Relaxed crystal structures

BaLaCuS3 (Pnma), relaxed in r2SCAN:
{"group": "Pnma", "cell": {"a": 11.367, "b": 4.243, "c": 11.833}, "sites": [["Ba", "4c", 0.1831, 0.25, 0.0087], ["La", "4c", 0.011, 0.25, 0.6814], ["Cu", "4c", 0.2533, 0.25, 0.2918], ["S", "4c", 0.1124, 0.25, 0.4402], ["S", "4c", 0.2747, 0.25, 0.7056], ["S", "4c", 0.4483, 0.25, 0.3498]]}

CsCuThS3 (Cmcm), relaxed in r2SCAN:
{"group": "Cmcm", "cell": {"a": 4.117, "b": 15.395, "c": 10.622}, "sites": [["Cs", "4c", 0, 0.7406, 0.25], ["Th", "4a", 0, 0, 0], ["Cu", "4c", 0, 0.4665, 0.25], ["S", "8f", 0, 0.3859, 0.0657], ["S", "4c", 0, 0.053, 0.25]]}

BaCuBS3 (P21/c), relaxed in r2SCAN:
{"group": "P2_1/c", "cell": {"a": 7.007, "b": 9.36, "c": 9.327, "beta": 117.5}, "sites": [["Ba", "4e", 0.4332, 0.237, 0.8552], ["Cu", "4e", 0.0157, 0.9617, 0.8759], ["B", "4e", 0.8413, 0.2359, 0.7859], ["S", "4e", 0.0767, 0.2079, 0.9835], ["S", "4e", 0.6952, 0.0784, 0.6785], ["S", "4e", 0.731, 0.4105, 0.7027]]}

CsNaCuS3 (C2/m), relaxed in r2SCAN:
{"group": "C2/m", "cell": {"a": 17.052, "b": 4.225, "c": 8.502, "beta": 116.46}, "sites": [["Cs", "4i", 0.0506, 0, 0.2497], ["Na", "4i", 0.167, 0, 0.852], ["Cu", "4i", 0.3048, 0, 0.4283], ["S", "4i", 0.2675, 0, 0.6693], ["S", "4i", 0.3525, 0, 0.9478], ["S", "4i", 0.4328, 0, 0.3956]]}

CsNaCuS3 (C2), relaxed in r2SCAN:
{"group": "C2", "cell": {"a": 22.262, "b": 5.272, "c": 6.413, "beta": 79.79}, "sites": [["Cs", "4c", 0.0855, 0.75, 0.1734], ["Na", "4c", 0.1929, 0.1754, 0.6206], ["Cu", "4c", 0.249, 0.4175, 0.0017], ["S", "4c", 0.2745, 0.1673, 0.2347], ["S", "4c", 0.0747, -0.0044, 0.6808], ["S", "4c", 0.013, 0.276, 0.6467]]}

CsNaCuS3 (C2), relaxed in r2SCAN:
{"group": "C2", "cell": {"a": 19.287, "b": 5.009, "c": 8.112, "beta": 66.68}, "sites": [["Cs", "4c", 0.8349, 0.02, 0.5412], ["Na", "4c", 0.8982, 0.4995, 0.0141], ["Cu", "4c", 0.7498, 0.2506, 0.0011], ["S", "4c", 0.8032, -0.0003, 0.1315], ["S", "4c", 0.9591, 0.5516, 0.2772], ["S", "4c", 0.0142, 0.2666, 0.3642]]}

RbCuThS3 (Cmcm), relaxed in r2SCAN:
{"group": "Cmcm", "cell": {"a": 4.102, "b": 14.578, "c": 10.603}, "sites": [["Rb", "4c", 0, 0.7422, 0.25], ["Th", "4a", 0, 0, 0], ["Cu", "4c", 0, 0.4671, 0.25], ["S", "8f", 0, 0.3799, 0.0676], ["S", "4c", 0, 0.0585, 0.25]]}

RbCuThS3 (Pnma), relaxed in r2SCAN:
{"group": "Pnma", "cell": {"a": 10.895, "b": 4.278, "c": 12.082}, "sites": [["Rb", "4c", 0.1736, 0.25, 0.004], ["Th", "4c", 0.0152, 0.25, 0.68], ["Cu", "4c", 0.2435, 0.25, 0.2897], ["S", "4c", 0.1012, 0.25, 0.4379], ["S", "4c", 0.2835, 0.25, 0.7059], ["S", "4c", 0.4486, 0.25, 0.3255]]}
